Relaxed structures: F-43m VFeSb(110) on Fm-3m ZrO2(110)

3 cells of VFeSb(110) on 4 of ZrO2(110), with [1-1-2] along [1-10]; the film is strained by +2.2% and +2.2% in the plane and −2.3% along its normal. The learned potential PET-MAD placed the film on the substrate, for up to three pairs of terminations. DFT then relaxed up to 6 Å on each side of the interface, with the rest of the substrate held and the rest of the film rigid, and the same atoms of each slab alone.

The strained slab of F-43m VFeSb(110) alone (33 Fe, 33 Sb and 33 V atoms), relaxed in r2SCAN+rVV10:
99
Lattice="7.1852 0 0 0 10.1614 0 0 0 33.6" pbc="T T F"
Sb 5.762 0.478 6.645
Sb 0.973 3.865 6.645
Sb 3.367 7.252 6.646
Fe 1.009 1.297 7.098
V 3.442 2.112 7.091
Fe 3.406 4.683 7.097
V 5.836 5.498 7.091
Fe 5.8 8.071 7.097
V 1.045 8.886 7.091
Fe 4.616 1.288 8.796
V 7.155 2.033 8.764
Fe 7.011 4.675 8.796
V 2.365 5.421 8.764
Fe 2.221 8.062 8.797
V 4.761 8.808 8.764
Sb 2.339 0.355 8.951
Sb 4.734 3.742 8.951
Sb 7.129 7.129 8.951
Sb 5.889 0.389 10.812
Sb 1.099 3.776 10.812
Sb 3.494 7.163 10.812
Fe 1.08 1.25 10.893
V 3.481 2.086 10.889
Fe 3.474 4.637 10.894
V 5.876 5.473 10.89
Fe 5.87 8.024 10.894
V 1.086 8.861 10.889
Sb 2.322 0.367 12.836
Fe 4.671 1.248 12.836
V 7.104 2.067 12.838
Sb 4.718 3.755 12.836
Fe 7.066 4.636 12.836
V 2.314 5.455 12.838
Sb 7.113 7.142 12.836
Fe 2.276 8.023 12.836
V 4.709 8.842 12.838
Sb 5.915 0.367 14.819
Fe 1.078 1.248 14.819
V 3.511 2.067 14.821
Sb 1.125 3.755 14.819
Fe 3.473 4.636 14.819
V 5.907 5.455 14.821
Sb 3.52 7.142 14.819
Fe 5.868 8.023 14.819
V 1.116 8.842 14.821
Sb 2.322 0.367 16.801
Fe 4.671 1.248 16.801
V 7.104 2.067 16.803
Sb 4.718 3.755 16.801
Fe 7.066 4.636 16.801
V 2.314 5.455 16.803
Sb 7.113 7.142 16.801
Fe 2.276 8.023 16.801
V 4.709 8.842 16.803
Sb 5.915 0.367 18.783
Fe 1.078 1.248 18.783
V 3.511 2.067 18.785
Sb 1.125 3.755 18.783
Fe 3.473 4.636 18.783
V 5.907 5.455 18.785
Sb 3.52 7.142 18.783
Fe 5.868 8.023 18.783
V 1.116 8.842 18.785
Sb 2.322 0.367 20.766
Fe 4.671 1.248 20.766
V 7.104 2.067 20.768
Sb 4.718 3.755 20.766
Fe 7.066 4.636 20.766
V 2.314 5.455 20.768
Sb 7.113 7.142 20.766
Fe 2.276 8.023 20.766
V 4.709 8.842 20.768
Fe 1.057 1.261 22.681
V 3.479 2.092 22.7
Fe 3.452 4.649 22.681
V 5.874 5.479 22.7
Fe 5.848 8.036 22.681
V 1.084 8.866 22.7
Sb 5.883 0.39 22.794
Sb 1.093 3.777 22.794
Sb 3.488 7.165 22.794
Sb 2.307 0.379 24.642
Sb 4.702 3.766 24.642
Sb 7.097 7.153 24.642
Fe 4.605 1.292 24.774
V 7.099 2.075 24.847
Fe 7 4.68 24.774
V 2.309 5.462 24.847
Fe 2.21 8.067 24.774
V 4.704 8.849 24.847
Fe 1.016 1.293 26.501
V 3.395 2.15 26.508
Fe 3.411 4.68 26.501
V 5.79 5.537 26.508
Fe 5.806 8.067 26.501
V 1 8.925 26.508
Sb 5.77 0.47 26.922
Sb 0.98 3.857 26.922
Sb 3.375 7.244 26.922
